Relaxed surfaces of TaHf2Ba4O10 (I4/mmm)

Miller indices refer to the conventional cell with roughly a = 4.1 Å, c = 30.1 Å. A slab's termination, or an adsorbate's site, needn't be the most stable one. Unless it was free, the lattice is the bulk crystal's, which may come from another functional.

A (001) slab (4 Ba, 2 Hf, 10 O and 1 Ta atoms, net moment 0.3 μB), relaxed in r2SCAN:
17
Lattice="4.1454 0 0 0 4.1454 0 0 0 28.3004" pbc="T T F"
Ba 2.073 2.073 7.944
O 0 0 7.956
Hf 0 0 9.949
O 2.073 0 10.038
O 0 2.073 10.038
Ba 2.073 2.073 12.099
O 0 0 12.165
Ta 0 0 14.15
O 2.073 0 14.15
O 0 2.073 14.15
O 0 0 16.136
Ba 2.073 2.073 16.201
O 2.073 0 18.263
O 0 2.073 18.263
Hf 0 0 18.352
O 0 0 20.344
Ba 2.073 2.073 20.356
